Relaxed structures from a DFT study of these cases:
- HfCl4 adsorbed on a full inhibitor layer of butylphosphonic acid (bound by BuPO3H2 → PC4H10O3* + ½ H2; 5.4 per nm²) on bare Cu(111)
- the reaction [C4H10O3P]* + HfCl4 → Cl* + [C4H10O3P]HfCl3* at a full inhibitor layer of butylphosphonic acid (bound by BuPO3H2 → PC4H10O3* + ½ H2; 5.4 per nm²) on bare Cu(111)
- the reaction HfCl4 → HfCl3* + Cl* at a full inhibitor layer of butylphosphonic acid (bound by BuPO3H2 → PC4H10O3* + ½ H2; 5.4 per nm²) on bare Cu(111)
- HfCl4 adsorbed on a full inhibitor layer of butylphosphonic acid (bound by BuPO3H2 → PC4H10O3* + ½ H2; 5.4 per nm²), less one molecule per cell, on bare Cu(111)
- the reaction HfCl4 → HfCl3* + Cl* at a full inhibitor layer of butylphosphonic acid (bound by BuPO3H2 → PC4H10O3* + ½ H2; 5.4 per nm²), less one molecule per cell, on bare Cu(111)

They can include metastable forms and reference structures, such as a clean host or a free molecule. Learned potentials proposed many of the starting structures, and made any amorphous part.

A slab (C32Cl4Cu108H80HfO24P8), relaxed in r2SCAN+rVV10 with the first 54 atoms held:
257
Lattice="13.0813 0 0 -6.5407 11.3288 0 0 0 32.5" pbc="T T F"
Cu 2.907 0 6
Cu 7.267 0 6
Cu 11.628 0 6
Cu 0.727 1.259 6
Cu 5.087 1.259 6
Cu 9.448 1.259 6
Cu -1.454 2.518 6
Cu 2.907 2.518 6
Cu 7.267 2.518 6
Cu 0.727 3.776 6
Cu 5.087 3.776 6
Cu 9.448 3.776 6
Cu -1.454 5.035 6
Cu 2.907 5.035 6
Cu 7.267 5.035 6
Cu -3.634 6.294 6
Cu 0.727 6.294 6
Cu 5.087 6.294 6
Cu -1.454 7.553 6
Cu 2.907 7.553 6
Cu 7.267 7.553 6
Cu -3.634 8.811 6
Cu 0.727 8.811 6
Cu 5.087 8.811 6
Cu -5.814 10.07 6
Cu -1.453 10.07 6
Cu 2.907 10.07 6
Cu 1.454 0 8.056
Cu 5.814 0 8.056
Cu 10.174 0 8.056
Cu -0.727 1.259 8.056
Cu 3.634 1.259 8.056
Cu 7.994 1.259 8.056
Cu 1.454 2.518 8.056
Cu 5.814 2.518 8.056
Cu 10.174 2.518 8.056
Cu -0.727 3.776 8.056
Cu 3.634 3.776 8.056
Cu 7.994 3.776 8.056
Cu -2.907 5.035 8.056
Cu 1.454 5.035 8.056
Cu 5.814 5.035 8.056
Cu -0.727 6.294 8.056
Cu 3.634 6.294 8.056
Cu 7.994 6.294 8.056
Cu -2.907 7.553 8.056
Cu 1.454 7.553 8.056
Cu 5.814 7.553 8.056
Cu -5.087 8.811 8.056
Cu -0.727 8.811 8.056
Cu 3.634 8.811 8.056
Cu -2.907 10.07 8.056
Cu 1.454 10.07 8.056
Cu 5.814 10.07 8.056
Cu 8.727 0.014 10.082
Cu 2.193 1.233 10.08
Cu 10.899 1.248 10.134
Cu 6.512 1.254 10.092
Cu -0.01 2.522 10.08
Cu 4.347 2.501 10.127
Cu 8.702 2.495 10.088
Cu 2.162 3.755 10.117
Cu 6.518 3.773 10.125
Cu 10.894 3.753 10.078
Cu 0.013 5.03 10.147
Cu 4.347 5.037 10.134
Cu 8.683 5.01 10.083
Cu -2.183 6.281 10.093
Cu 6.503 6.265 10.108
Cu 0.009 7.511 10.126
Cu 8.71 7.528 10.09
Cu -2.197 8.778 10.105
Cu 2.188 8.803 10.112
Cu 6.519 8.801 10.116
Cu -4.356 10.025 10.094
Cu 0.001 10.038 10.066
Cu 4.363 10.067 10.127
Cu -2.181 11.293 10.119
Cu 6.535 11.297 10.08
Cu 2.163 6.308 10.15
Cu 4.349 7.541 10.162
Cu 0.725 1.249 12.002
Cu 0.707 11.31 12.037
Cu 2.839 2.498 12.139
Cu 7.239 2.487 12.086
Cu -1.463 2.563 12.124
Cu 5.024 3.77 12.138
Cu 9.448 3.771 12.07
Cu -1.499 5.026 12.107
Cu 2.873 5.014 12.109
Cu 9.446 6.231 12.098
Cu -1.472 7.446 12.141
Cu 7.256 7.527 12.064
Cu 0.769 8.784 12.093
Cu -1.456 10.009 12.108
Cu 7.285 10.024 12.125
Cu 2.886 10.134 12.073
Cu -3.628 11.269 12.094
Cu 11.674 0.037 12.158
Cu 5.073 1.168 12.153
Cu 9.441 1.279 12.164
Cu 0.692 3.748 12.199
Cu 7.273 5.026 12.152
Cu 5.058 6.29 12.239
Cu 2.893 7.539 12.205
Cu -3.637 8.678 12.191
Cu 5.121 8.824 12.187
Cu 0.72 6.219 12.33
O -4.673 10.737 13.758
O -0.658 2.803 13.936
Cl -0.62 8.695 13.892
O 9.6 1.907 14.037
O 7.509 5.473 14.044
O 2.639 10.376 14.006
O 12.104 0.304 14.144
O 7.248 2.657 14.061
O 4.875 1.009 14.204
O 2.781 2.477 14.186
O 5.044 3.493 14.238
O 1.055 5.557 14.206
O 5.168 6.401 14.229
O 2.823 7.851 14.173
H 6.114 3.183 14.287
O 4.901 9.229 14.289
O -3.875 8.433 14.426
H 5.25 10.176 14.4
P 4.185 2.27 14.741
P 3.326 9.187 14.665
H -2.236 11.129 14.841
P -0.599 1.598 14.878
H 1.593 1.841 14.86
P -4.092 9.883 14.904
P 8.477 2.359 14.953
P 6.476 6.121 14.965
H 7.932 7.719 15.026
H 3.694 6.138 15.069
O 0.852 1.494 15.447
O -2.734 10.436 15.39
O 7.114 7.436 15.531
H 9.687 4.214 15.579
P 1.565 5.719 15.625
H -2.636 7.784 15.623
O -2.313 5.066 15.678
O 3.135 5.647 15.723
O 8.866 3.595 15.778
H 6.935 0.862 15.914
H 8.555 0.294 16.114
H 6.945 9.654 16.09
C 7.937 1.184 16.205
H 10.549 1.321 16.203
H 1.635 3.451 16.222
H 5.37 4.484 16.186
O 1.039 6.991 16.337
C -5.134 10.008 16.341
C 11.522 1.773 16.389
C 6.19 5.14 16.439
O -2.178 7.479 16.445
C 3.292 9.494 16.42
C 4.274 2.363 16.531
H 11.355 2.843 16.536
H 7.085 4.518 16.519
H 3.73 10.499 16.491
H -5.2 11.082 16.503
H 5.354 2.405 16.719
H 0.107 4.173 16.68
C 1.185 4.325 16.684
H 2.24 9.596 16.698
H 3.889 3.364 16.755
P -2.302 5.934 16.894
Cl -0.206 9.888 16.854
H 5.021 8.342 17.021
H 4.029 0.345 17.281
H 2.572 1.327 17.382
C 4.015 8.573 17.388
H 12.315 0.077 17.466
C 3.66 1.347 17.497
H 8.503 5.543 17.531
H 3.47 7.63 17.464
H -4.649 8.247 17.479
C 12.172 1.149 17.625
C 7.973 1.756 17.627
C -4.603 9.33 17.601
H 7.296 2.613 17.693
H 0.087 1.569 17.759
H 8.966 2.172 17.804
C 5.885 5.791 17.792
O -1.034 5.88 17.759
H 4.863 6.168 17.791
Hf -0.184 7.749 17.817
H -3.556 9.59 17.768
H 6.542 6.645 17.984
H 2.802 4.448 18.119
C 1.709 4.54 18.107
C 9.426 5.778 18.056
H 1.52 5.561 18.429
H 5.521 3.831 18.549
H -3.749 6.786 18.469
H 6.587 9.519 18.548
H 6.627 0.4 18.641
H 4.708 10.151 18.644
C 4.091 9.26 18.749
H 1.747 11.229 18.682
C 7.643 0.782 18.752
H 10.382 0.869 18.779
C -5.455 9.749 18.791
C 11.34 1.388 18.879
C 4.038 1.724 18.929
H 11.101 2.454 18.938
H 1.394 2.578 18.942
C 6.033 4.734 18.885
H -5.406 10.837 18.887
H 5.129 1.777 18.992
H 0.008 3.648 19.043
H 9.243 3.844 19.03
H 7.087 4.457 18.971
H 3.095 9.619 19.017
C 1.097 3.611 19.146
H 3.675 2.73 19.156
C 9.725 4.806 19.217
H -2.282 4.618 19.273
Cl 1.409 7.755 19.544
Cl -1.803 8.367 19.514
H 5.618 8.008 19.646
H -2.663 11.058 19.755
C 4.624 8.39 19.871
H 2.445 0.731 20.022
C 3.536 0.743 19.975
H 3.971 7.536 20.041
C 7.803 1.433 20.118
H 7.948 8.011 20.051
C -5.092 9.102 20.117
C 12.013 0.956 20.176
H 7.188 2.335 20.199
H 4.419 5.338 20.197
H 5.649 11.209 20.204
H -0.104 1.45 20.304
H 8.839 1.73 20.294
C 5.486 5.111 20.252
H -4.086 9.369 20.434
C 1.486 3.987 20.569
C 9.288 5.362 20.57
H 8.207 5.528 20.575
H 2.57 3.952 20.708
H 5.985 5.988 20.668
H -3.326 6.341 20.705
H 1.157 5.001 20.805
H 4.686 8.951 20.807
H 7.508 0.753 20.919
H 7.292 9.409 20.9
H 3.904 1.011 20.967
H 11.392 1.211 21.037
H 5.617 4.287 20.958
H 1.04 3.308 21.298
H 9.184 3.475 21.648
H -2.323 4.271 21.726
C 9.679 4.446 21.721
H 9.41 4.884 22.683

A slab (C28Cl4Cu108H70HfO21P7), relaxed in r2SCAN+rVV10 with the first 54 atoms held:
239
Lattice="13.0813 0 0 -6.5407 11.3288 0 0 0 32.5" pbc="T T F"
Cu 2.907 0 6
Cu 7.267 0 6
Cu 11.628 0 6
Cu 0.727 1.259 6
Cu 5.087 1.259 6
Cu 9.448 1.259 6
Cu -1.454 2.518 6
Cu 2.907 2.518 6
Cu 7.267 2.518 6
Cu 0.727 3.776 6
Cu 5.087 3.776 6
Cu 9.448 3.776 6
Cu -1.454 5.035 6
Cu 2.907 5.035 6
Cu 7.267 5.035 6
Cu -3.634 6.294 6
Cu 0.727 6.294 6
Cu 5.087 6.294 6
Cu -1.454 7.553 6
Cu 2.907 7.553 6
Cu 7.267 7.553 6
Cu -3.634 8.811 6
Cu 0.727 8.811 6
Cu 5.087 8.811 6
Cu -5.814 10.07 6
Cu -1.453 10.07 6
Cu 2.907 10.07 6
Cu 1.454 0 8.056
Cu 5.814 0 8.056
Cu 10.174 0 8.056
Cu -0.727 1.259 8.056
Cu 3.634 1.259 8.056
Cu 7.994 1.259 8.056
Cu 1.454 2.518 8.056
Cu 5.814 2.518 8.056
Cu 10.174 2.518 8.056
Cu -0.727 3.776 8.056
Cu 3.634 3.776 8.056
Cu 7.994 3.776 8.056
Cu -2.907 5.035 8.056
Cu 1.454 5.035 8.056
Cu 5.814 5.035 8.056
Cu -0.727 6.294 8.056
Cu 3.634 6.294 8.056
Cu 7.994 6.294 8.056
Cu -2.907 7.553 8.056
Cu 1.454 7.553 8.056
Cu 5.814 7.553 8.056
Cu -5.087 8.811 8.056
Cu -0.727 8.811 8.056
Cu 3.634 8.811 8.056
Cu -2.907 10.07 8.056
Cu 1.454 10.07 8.056
Cu 5.814 10.07 8.056
Cu 4.345 0.004 10.088
Cu 2.179 1.24 10.143
Cu 6.536 1.236 10.095
Cu 10.902 1.229 10.094
Cu 0.002 2.512 10.089
Cu 4.337 2.509 10.081
Cu 8.733 2.487 10.121
Cu 2.161 3.753 10.133
Cu 6.542 3.763 10.092
Cu 10.895 3.765 10.111
Cu 0.007 5.036 10.113
Cu 4.35 5.025 10.11
Cu 8.72 4.991 10.091
Cu -2.182 6.28 10.129
Cu 2.157 6.293 10.104
Cu 6.522 6.263 10.096
Cu -0.028 7.538 10.107
Cu 4.37 7.528 10.12
Cu 8.708 7.519 10.065
Cu -2.185 8.796 10.078
Cu 2.191 8.813 10.101
Cu 6.514 8.811 10.131
Cu -4.379 10.054 10.111
Cu -0.017 10.07 10.095
Cu 4.359 10.059 10.142
Cu 2.16 11.308 10.108
Cu 6.543 11.303 10.104
Cu 5.065 1.248 12.079
Cu 9.457 1.211 12.128
Cu 0.757 1.252 12.103
Cu 7.296 2.493 12.087
Cu 11.622 2.495 12.075
Cu 5.076 3.771 12.075
Cu -1.457 5.012 12.134
Cu 2.886 5.04 12.105
Cu 7.263 4.99 12.115
Cu 9.446 6.241 12.079
Cu 7.243 7.529 12.057
Cu 2.892 7.555 12.104
Cu -3.668 8.738 12.052
Cu 0.72 8.83 12.07
Cu -1.465 10.071 12.069
Cu 5.124 11.302 12.132
Cu 2.887 2.514 12.2
Cu 9.48 3.683 12.197
Cu 0.706 3.774 12.153
Cu 5.078 6.238 12.19
Cu 0.728 6.367 12.164
Cu -1.472 7.558 12.182
Cu 5.069 8.782 12.2
Cu 2.888 10.045 12.167
Cu 7.292 9.997 12.21
Cu -3.641 11.29 12.155
Cu 0.677 11.309 12.173
O 5.593 2.444 13.73
O -0.403 0.958 13.793
O 8.265 5.875 13.772
O 9.657 0.033 13.882
O -2.545 10.491 13.894
O -0.073 4.108 14.008
O -2.363 7.966 14.055
O 4.405 8.568 14.123
O 5.194 6.149 14.237
O 0.524 6.605 14.152
O 0.615 11.263 14.246
O 9.315 3.619 14.288
O -5.773 10.102 14.296
O 3.161 2.49 14.41
H 2.432 3.933 14.743
O 2.192 4.891 14.843
P 9.006 5.02 14.812
P 0.636 5.228 14.771
H -2.58 6.633 14.761
P -2.235 9.303 14.805
P 0.289 0.111 14.868
P 8.522 0.161 14.903
P 4.617 2.645 14.896
H -0.235 10.17 14.895
H 2.099 1.443 14.996
H 4.946 4.875 14.955
P 5.04 7.484 14.979
H 6.794 8.778 14.995
H 8.886 2.344 15.054
O -2.739 5.736 15.209
O -0.792 9.473 15.386
O 1.463 0.899 15.546
O 4.839 4.042 15.548
O 6.452 7.971 15.494
O 8.596 1.553 15.621
H 1.887 9.329 15.798
H 4.99 10.421 15.824
H 4.821 0.52 15.88
H -4.255 8.801 15.888
H 7.152 4.31 16.071
H 3.215 6.572 16.102
C -3.311 9.227 16.235
C 2.145 10.301 16.234
C 5.71 11.139 16.227
C 4.957 1.538 16.251
C 8.037 4.911 16.305
H 11.709 0.742 16.423
C 4.059 7.177 16.449
H 6.023 1.656 16.48
C 0.094 5.283 16.482
H -0.831 5.859 16.516
H 7.683 5.926 16.519
H -3.528 10.255 16.548
H 3.197 10.261 16.515
H -0.923 3.398 16.558
H 3.652 8.135 16.781
H 0.778 3.282 16.97
H 0.859 5.85 17.027
C -0.117 3.904 17.102
H -2.494 7.396 17.05
H 3.033 1.675 17.225
H 9.217 3.35 17.229
H 5.336 5.615 17.247
H 6.99 9.73 17.246
H 0.255 10.784 17.18
C -2.744 8.405 17.395
C 4.089 1.806 17.483
C 8.795 4.325 17.495
C 1.291 10.591 17.47
C 6.385 10.608 17.491
C 4.774 6.479 17.608
H 9.64 4.975 17.744
H -1.808 8.852 17.742
H 4.209 2.847 17.799
H 0.534 0.037 17.878
H 0.951 8.524 17.937
H 8.199 0.171 17.96
H 5.502 7.164 18.058
H 3.083 5.301 18.19
H 8.426 7.831 18.183
H 4.726 9.436 18.185
H -2.139 11.168 18.285
H 7.02 3.558 18.421
C -3.736 8.305 18.548
C 1.314 9.423 18.45
C 4.44 0.877 18.638
C -0.461 3.992 18.584
C 5.382 10.224 18.572
H 11.458 2.168 18.676
C 7.89 4.162 18.709
H -1.32 4.661 18.712
C 3.776 6.009 18.662
H 2.35 9.214 18.745
H 4.735 11.08 18.796
H 5.479 1.053 18.942
H -4.021 9.315 18.866
H 7.495 5.142 19.002
H 3.167 6.86 18.991
H 0.077 1.957 19.1
H 0.371 4.459 19.123
C -0.778 2.633 19.191
H -2.898 6.514 19.435
H -0.572 9.869 19.431
H 2.476 0.82 19.548
H 8.973 2.519 19.601
H 5.013 4.473 19.56
H 6.696 8.872 19.64
C -3.184 7.526 19.732
C 0.472 9.685 19.69
C 3.509 1.048 19.829
C 6.06 9.737 19.844
C 8.604 3.508 19.882
C 4.443 5.355 19.862
H -2.294 8.011 20.141
H 3.53 2.076 20.199
H -1.035 2.707 20.25
H 9.466 4.101 20.201
H 0.824 10.578 20.218
H 5.138 6.044 20.349
H 6.692 10.518 20.277
H 0.494 8.838 20.379
H -3.917 7.442 20.537
H 3.71 5.041 20.608
H 5.331 9.438 20.599
H 3.784 0.388 20.654
H 7.944 3.387 20.743
Cl 9.87 0.392 21.429
Cl 2.949 7.974 21.861
Hf 2.599 10.039 22.823
Cl 0.385 10.335 23.387
Cl 3.845 10.136 24.751

A slab (C28Cl4Cu108H70HfO21P7), relaxed in r2SCAN+rVV10 with the first 54 atoms held:
239
Lattice="13.0813 0 0 -6.5407 11.3288 0 0 0 32.5" pbc="T T F"
Cu 2.907 0 6
Cu 7.267 0 6
Cu 11.628 0 6
Cu 0.727 1.259 6
Cu 5.087 1.259 6
Cu 9.448 1.259 6
Cu -1.454 2.518 6
Cu 2.907 2.518 6
Cu 7.267 2.518 6
Cu 0.727 3.776 6
Cu 5.087 3.776 6
Cu 9.448 3.776 6
Cu -1.454 5.035 6
Cu 2.907 5.035 6
Cu 7.267 5.035 6
Cu -3.634 6.294 6
Cu 0.727 6.294 6
Cu 5.087 6.294 6
Cu -1.454 7.553 6
Cu 2.907 7.553 6
Cu 7.267 7.553 6
Cu -3.634 8.811 6
Cu 0.727 8.811 6
Cu 5.087 8.811 6
Cu -5.814 10.07 6
Cu -1.453 10.07 6
Cu 2.907 10.07 6
Cu 1.454 0 8.056
Cu 5.814 0 8.056
Cu 10.174 0 8.056
Cu -0.727 1.259 8.056
Cu 3.634 1.259 8.056
Cu 7.994 1.259 8.056
Cu 1.454 2.518 8.056
Cu 5.814 2.518 8.056
Cu 10.174 2.518 8.056
Cu -0.727 3.776 8.056
Cu 3.634 3.776 8.056
Cu 7.994 3.776 8.056
Cu -2.907 5.035 8.056
Cu 1.454 5.035 8.056
Cu 5.814 5.035 8.056
Cu -0.727 6.294 8.056
Cu 3.634 6.294 8.056
Cu 7.994 6.294 8.056
Cu -2.907 7.553 8.056
Cu 1.454 7.553 8.056
Cu 5.814 7.553 8.056
Cu -5.087 8.811 8.056
Cu -0.727 8.811 8.056
Cu 3.634 8.811 8.056
Cu -2.907 10.07 8.056
Cu 1.454 10.07 8.056
Cu 5.814 10.07 8.056
Cu 2.172 1.247 10.11
Cu 6.545 1.239 10.082
Cu 10.888 1.248 10.097
Cu -0.017 2.511 10.067
Cu 4.349 2.517 10.075
Cu 8.736 2.499 10.126
Cu 2.184 3.753 10.085
Cu 6.55 3.772 10.093
Cu -0.008 5.046 10.121
Cu 4.371 5.023 10.107
Cu 8.73 5.007 10.107
Cu 2.171 6.305 10.104
Cu 6.525 6.272 10.096
Cu -0.024 7.524 10.13
Cu 4.363 7.523 10.12
Cu 8.719 7.526 10.093
Cu -2.184 8.771 10.085
Cu 2.194 8.81 10.114
Cu 6.513 8.805 10.126
Cu -4.39 10.052 10.096
Cu -0.015 10.062 10.092
Cu 4.346 10.062 10.129
Cu -2.203 11.31 10.061
Cu 2.159 11.313 10.117
Cu 6.537 11.305 10.09
Cu -2.185 3.788 10.16
Cu -2.178 6.275 10.185
Cu 5.066 1.233 12.023
Cu 2.876 0 12.094
Cu 0.741 1.269 12.071
Cu 7.265 2.48 12.083
Cu 11.628 2.512 12.107
Cu 5.104 3.75 12.104
Cu 0.748 3.758 12.057
Cu 2.91 5.006 12.061
Cu 7.263 5.012 12.103
Cu 9.456 6.264 12.149
Cu 7.233 7.541 12.077
Cu 2.905 7.564 12.149
Cu -3.689 8.758 12.071
Cu 0.721 8.807 12.072
Cu -1.462 10.053 12.051
Cu 5.087 11.319 12.093
Cu 9.44 1.225 12.155
Cu 2.895 2.511 12.167
Cu 9.451 3.701 12.219
Cu 5.08 6.238 12.187
Cu 0.786 6.297 12.182
Cu -1.442 7.53 12.237
Cu 5.062 8.796 12.167
Cu 7.241 10.022 12.19
Cu 2.867 10.076 12.181
Cu 0.642 11.308 12.174
Cu -1.413 4.988 12.266
O -2.873 9.954 13.625
O -0.399 1.125 13.756
O 8.164 5.963 13.793
O 9.503 0.045 13.943
O 5.615 2.995 13.956
O 4.073 8.459 13.989
O 3.269 1.99 14.144
O 1.129 6.302 14.154
O -1.722 7.792 14.228
O 0.447 11.266 14.241
O 8.972 3.626 14.27
O -1.034 4.905 14.319
O 5.014 6.12 14.279
O 6.941 10.111 14.252
P 0.17 0.183 14.827
P 4.395 2.767 14.833
H 4.304 4.981 14.839
P -2.324 9.066 14.777
P 8.337 0.176 14.931
H 2.155 1.232 14.884
P 8.684 5.004 14.881
P 4.738 7.475 14.949
P 0.276 5.348 14.97
H -2.26 5.365 15.038
H 6.432 8.875 15.008
H -0.597 10.403 15.018
H 8.612 2.369 15.052
H 2.062 4.13 15.239
O 1.084 4.01 15.256
O 3.796 4.174 15.256
H -4.384 8.165 15.437
O 1.485 0.742 15.461
O 6.068 8.08 15.525
O 8.378 1.57 15.638
O -3.116 5.576 15.556
O -1.272 9.907 15.589
H 10.979 1.939 15.885
H 6.638 4.392 15.858
C -3.663 8.821 15.934
H 1.628 9.369 15.879
H 4.731 10.886 15.919
H 2.801 6.691 15.972
H -4.135 9.806 16.017
H 4.931 0.86 16.058
C 12.135 0.158 16.212
C 7.517 4.924 16.233
C 4.836 1.914 16.339
C 1.928 10.34 16.291
H 7.203 5.955 16.427
H -0.74 6.942 16.361
C 3.698 7.172 16.376
H -0.496 2.256 16.501
C 11.724 1.586 16.602
H 5.835 2.246 16.639
C -0.049 6.117 16.563
H 2.981 10.258 16.572
H 3.386 8.145 16.762
H 0.897 6.575 16.869
H 6.107 10.964 17.025
H 2.813 1.854 17.116
H 4.697 5.398 17.123
H -2.951 7.257 17.231
H 0.068 10.959 17.224
H 8.413 3.249 17.265
C -3.304 8.288 17.318
H -1.539 4.794 17.391
C 3.824 2.067 17.477
C 8.088 4.268 17.492
C 4.318 6.348 17.504
C 1.085 10.694 17.522
C -0.566 5.21 17.674
H -2.486 8.877 17.747
H 3.816 3.104 17.828
H 0.114 4.36 17.8
H 8.982 4.817 17.81
H 7.729 7.818 17.776
H 5.178 6.885 17.915
H 8.05 0.25 18.009
C 11.189 1.683 18.027
H 0.661 8.641 17.975
H 4.184 0.101 18.237
H 10.407 0.929 18.185
H 10.7 2.654 18.158
H 2.512 5.425 18.209
H 6.153 3.771 18.285
C -4.512 8.336 18.251
H -4.832 9.38 18.367
C 1.018 9.531 18.506
C 4.151 1.124 18.628
C 7.085 4.229 18.637
C 3.299 6.078 18.608
H -0.01 2.285 18.913
H 6.825 5.252 18.931
H -1.341 6.835 18.85
H 2.805 7.019 18.878
H 2.032 9.292 18.851
H -0.303 0.559 19.014
H 5.162 1.339 18.999
C -0.696 5.963 18.996
C -0.791 1.536 19.069
Cl 4.972 9.322 19.108
H 0.287 6.358 19.28
H 2.145 0.937 19.419
H -0.923 9.939 19.371
H 9.144 6.677 19.525
H 7.838 2.421 19.557
H 4.364 4.484 19.635
C -4.225 7.728 19.616
C 0.11 9.805 19.697
C 3.145 1.207 19.767
C 7.608 3.453 19.836
H -2.213 4.665 19.84
C 3.905 5.45 19.856
H 11.913 1.677 20.085
C -1.247 5.096 20.118
H -3.406 8.251 20.118
H 3.091 2.22 20.174
H 8.527 3.899 20.226
H 0.41 10.714 20.225
H -0.573 4.266 20.343
H 4.682 6.093 20.277
H 7.982 7.777 20.27
H 0.13 8.979 20.412
H 3.408 0.532 20.584
H 3.149 5.293 20.628
H 6.88 3.427 20.65
H -1.39 5.669 21.036
Cl 9.514 0.463 21.235
Hf 4.547 10.109 21.233
Cl 6.509 10.788 22.23
Cl 3.687 8.347 22.433
